Relaxed crystal structures

RhPtBe2 (Fm-3m), relaxed in r2SCAN:
{"group": "Fm-3m", "cell": {"a": 5.578}, "sites": [["Rh", "4a", 0, 0, 0], ["Pt", "4b", 0.5, 0.5, 0.5], ["Be", "8c", 0.25, 0.25, 0.25]]}

PtRhO2 (R-3m), relaxed in r2SCAN:
{"group": "R-3m", "cell": {"a": 3.001, "c": 18.271}, "sites": [["Pt", "3a", 0, 0, 0], ["Rh", "3b", 0, 0, 0.5], ["O", "6c", 0, 0, 0.1092]]}

PdRhO2 (R-3m), relaxed in r2SCAN:
{"group": "R-3m", "cell": {"a": 3.036, "c": 18.087}, "sites": [["Pd", "3a", 0, 0, 0], ["Rh", "3b", 0, 0, 0.5], ["O", "6c", 0, 0, 0.1104]]}

RhIrBe2 (Fm-3m), relaxed in r2SCAN:
{"group": "Fm-3m", "cell": {"a": 5.549}, "sites": [["Rh", "4a", 0, 0, 0], ["Ir", "4b", 0.5, 0.5, 0.5], ["Be", "8c", 0.25, 0.25, 0.25]]}

RhPtBe2 (P4/mmm), relaxed in r2SCAN:
{"group": "P4/mmm", "cell": {"a": 2.794, "c": 5.573}, "sites": [["Rh", "1a", 0, 0, 0], ["Pt", "1b", 0, 0, 0.5], ["Be", "2h", 0.5, 0.5, 0.235]]}

RhPdBe2 (P4/mmm), relaxed in r2SCAN:
{"group": "P4/mmm", "cell": {"a": 2.791, "c": 5.556}, "sites": [["Rh", "1a", 0, 0, 0], ["Pd", "1b", 0, 0, 0.5], ["Be", "2h", 0.5, 0.5, 0.2312]]}

Mg2RhPt (Fm-3m), relaxed in r2SCAN:
{"group": "Fm-3m", "cell": {"a": 6.21}, "sites": [["Rh", "4a", 0, 0, 0], ["Pt", "4b", 0.5, 0.5, 0.5], ["Mg", "8c", 0.25, 0.25, 0.25]]}

OsRhAl2 (Fm-3m), relaxed in r2SCAN:
{"group": "Fm-3m", "cell": {"a": 5.972}, "sites": [["Rh", "4a", 0, 0, 0], ["Os", "4b", 0.5, 0.5, 0.5], ["Al", "8c", 0.25, 0.25, 0.25]]}

RhIrAl2 (Fm-3m), relaxed in PBEsol:
{"group": "Fm-3m", "cell": {"a": 5.963}, "sites": [["Rh", "4a", 0, 0, 0], ["Ir", "4b", 0.5, 0.5, 0.5], ["Al", "8c", 0.25, 0.25, 0.25]]}

RhIrAl2 (Fm-3m), relaxed in r2SCAN:
{"group": "Fm-3m", "cell": {"a": 5.972}, "sites": [["Rh", "4a", 0, 0, 0], ["Ir", "4b", 0.5, 0.5, 0.5], ["Al", "8c", 0.25, 0.25, 0.25]]}

RhIrGa2 (Fm-3m), relaxed in PBEsol:
{"group": "Fm-3m", "cell": {"a": 6.016}, "sites": [["Rh", "4a", 0, 0, 0], ["Ir", "4b", 0.5, 0.5, 0.5], ["Ga", "8c", 0.25, 0.25, 0.25]]}

CoRhAl2 (Fm-3m), relaxed in PBEsol:
{"group": "Fm-3m", "cell": {"a": 5.811}, "sites": [["Rh", "4a", 0, 0, 0], ["Co", "4b", 0.5, 0.5, 0.5], ["Al", "8c", 0.25, 0.25, 0.25]]}

CoRhAl2 (Fm-3m), relaxed in r2SCAN:
{"group": "Fm-3m", "cell": {"a": 5.841}, "sites": [["Rh", "4a", 0, 0, 0], ["Co", "4b", 0.5, 0.5, 0.5], ["Al", "8c", 0.25, 0.25, 0.25]]}

Sc2RhIr (Fm-3m), relaxed in PBEsol:
{"group": "Fm-3m", "cell": {"a": 6.375}, "sites": [["Rh", "4a", 0, 0, 0], ["Ir", "4b", 0.5, 0.5, 0.5], ["Sc", "8c", 0.25, 0.25, 0.25]]}

Hf2ReRh (Fm-3m), relaxed in PBEsol:
{"group": "Fm-3m", "cell": {"a": 6.465}, "sites": [["Rh", "4a", 0, 0, 0], ["Re", "4b", 0.5, 0.5, 0.5], ["Hf", "8c", 0.25, 0.25, 0.25]]}

Lu2RhIr (Fm-3m), relaxed in r2SCAN:
{"group": "Fm-3m", "cell": {"a": 6.667}, "sites": [["Rh", "4a", 0, 0, 0], ["Ir", "4b", 0.5, 0.5, 0.5], ["Lu", "8c", 0.25, 0.25, 0.25]]}

RhIrAl2 (P4/mmm), relaxed in r2SCAN:
{"group": "P4/mmm", "cell": {"a": 2.983, "c": 5.978}, "sites": [["Rh", "1a", 0, 0, 0], ["Ir", "1b", 0, 0, 0.5], ["Al", "2h", 0.5, 0.5, 0.2473]]}

RhIrAl2 (P4/mmm), relaxed in r2SCAN:
{"group": "P4/mmm", "cell": {"a": 4.227, "c": 2.98}, "sites": [["Rh", "1a", 0, 0, 0], ["Ir", "1c", 0.5, 0.5, 0], ["Al", "2e", 0, 0.5, 0.5]]}
